Relaxed structures from a DFT study of N on O's site next to a vacancy of Zn in ZnO (P63mc)

They can include metastable forms, forms that only their symmetry keeps from distorting, and reference structures, such as a clean host or a free molecule. Many lattices were held, and may come from another functional. Learned potentials proposed many of the starting structures, and made any amorphous part.

A supercell with the defect (1 N, 69 O and 69 Zn atoms, net moment 1 μB), relaxed in HSE06:
139
Lattice="0 11.2078 -5.2115 8.0885 -8.4059 -5.2115 -8.0885 -8.4059 -5.2115" pbc="T T T"
O 0.012 -3.718 -13.66
O 0.072 -9.365 -13.588
Zn -3.226 -1.873 -13.066
Zn 0.025 -7.464 -13.037
Zn -1.605 -4.66 -13.048
Zn 1.61 -4.683 -12.995
Zn 0.009 -1.862 -13.01
Zn 3.235 -1.892 -12.993
O 0.069 -13.023 -11.05
O -1.58 -10.271 -11.051
O -3.222 -7.477 -11.073
O -0.007 -7.435 -11.05
O 3.231 -7.317 -11.113
O -1.626 -4.643 -11.068
O -3.228 -1.865 -11.093
O -4.853 0.975 -11.13
O 1.59 -4.641 -11.026
O -0.012 -1.858 -11.032
O 3.233 -1.868 -11.02
O -1.616 0.913 -11.036
O 1.584 0.925 -11.024
O 4.888 0.924 -11.017
Zn -4.848 -0.897 -10.552
Zn 3.236 1.879 -10.517
Zn 0.03 -14.921 -10.422
Zn -1.581 -12.151 -10.422
Zn 1.749 -12.246 -10.395
Zn -1.645 -6.478 -10.429
Zn 1.666 -6.546 -10.407
Zn 3.234 -3.755 -10.422
Zn -3.254 -3.722 -10.447
Zn -0.013 -3.726 -10.407
Zn -1.636 -0.948 -10.401
Zn 1.611 -0.929 -10.412
Zn 4.859 -0.933 -10.414
Zn -6.469 1.848 -10.427
Zn -3.236 1.846 -10.426
Zn -0.009 1.878 -10.417
Zn 6.481 1.877 -10.417
Zn -0.265 -9.134 -10.282
O -4.859 -0.828 -8.617
O -1.601 -12.14 -8.453
O 1.627 -12.147 -8.45
O -3.212 -9.346 -8.486
O -4.85 -6.568 -8.484
O -6.438 -3.74 -8.462
O -3.254 -3.72 -8.478
O -6.484 1.887 -8.47
O -3.225 1.884 -8.469
O 3.237 1.858 -8.49
O 1.614 4.667 -8.451
O 4.862 4.667 -8.458
O -0.008 -9.335 -8.416
O -1.619 -6.527 -8.449
O 1.602 -6.519 -8.426
O 4.87 -6.521 -8.429
O -0.025 -3.733 -8.425
O 3.236 -3.739 -8.435
O 6.497 -3.735 -8.423
O -1.678 -0.95 -8.403
O 1.598 -0.945 -8.424
O 4.874 -0.945 -8.424
O -0.013 1.866 -8.435
O 6.489 1.867 -8.435
O -4.855 4.647 -8.414
O -1.624 4.677 -8.437
O 3.24 -9.337 -8.204
Zn -4.853 -10.257 -7.881
Zn 3.236 -7.486 -7.859
Zn -6.337 -1.853 -7.914
Zn 1.623 0.944 -7.852
Zn 4.852 0.945 -7.853
Zn 3.239 3.722 -7.863
Zn -1.632 -10.296 -7.784
Zn 1.654 -10.267 -7.827
Zn 4.817 -10.282 -7.822
Zn -3.232 -7.48 -7.831
Zn 0.005 -7.435 -7.779
Zn -4.83 -4.707 -7.815
Zn 1.607 -4.659 -7.819
Zn 4.862 -4.662 -7.822
Zn -1.659 -4.648 -7.811
Zn -0.033 -1.867 -7.832
Zn 3.235 -1.87 -7.843
Zn 6.501 -1.869 -7.831
Zn -3.343 -1.809 -7.838
Zn -1.64 0.942 -7.831
Zn -4.855 0.951 -7.785
Zn -3.23 3.722 -7.783
Zn -0.006 3.741 -7.83
Zn -1.612 6.531 -7.782
Zn 1.614 6.532 -7.843
N -4.142 -2.187 -6.056
O -5.507 -2.166 -6.049
O -6.495 -7.507 -5.863
O -3.208 -7.51 -5.861
O -4.845 -4.885 -5.855
O 3.23 -1.878 -5.854
O 1.607 0.926 -5.86
O 3.239 3.721 -5.877
O 1.613 6.533 -5.865
O -0.024 -7.452 -5.816
O 6.496 -7.454 -5.822
O 3.234 -7.428 -5.825
O -1.689 -4.624 -5.823
O 1.59 -4.648 -5.834
O 4.88 -4.648 -5.835
O -0.05 -1.869 -5.84
O -1.618 0.961 -5.843
O -3.21 3.762 -5.813
O 0.012 3.753 -5.846
O -1.596 6.543 -5.801
O 0 9.315 -5.821
Zn -4.849 -6.683 -5.174
Zn -1.65 -6.512 -5.201
Zn 1.616 -6.529 -5.22
Zn 4.855 -6.53 -5.226
Zn -3.349 -3.773 -5.154
Zn 3.234 -3.753 -5.23
Zn -0.041 -3.75 -5.205
Zn 1.625 -0.94 -5.247
Zn 4.83 -0.936 -5.248
Zn -3.288 1.854 -5.2
Zn 0.021 1.909 -5.222
Zn 3.236 1.86 -5.244
Zn -1.605 4.672 -5.195
Zn 1.643 4.669 -5.236
Zn 0.023 7.459 -5.176
Zn -1.397 -0.753 -5.083
O 3.236 -3.736 -3.25
O 1.593 -0.941 -3.273
O -3.232 -3.764 -3.195
O -0.009 -3.739 -3.233
O -1.613 -0.939 -3.208
O 0.001 1.869 -3.241
Zn 0.013 -1.892 -2.573
Zn 1.621 0.926 -2.622
Zn -1.625 0.959 -2.576
Zn 0.035 3.743 -2.614
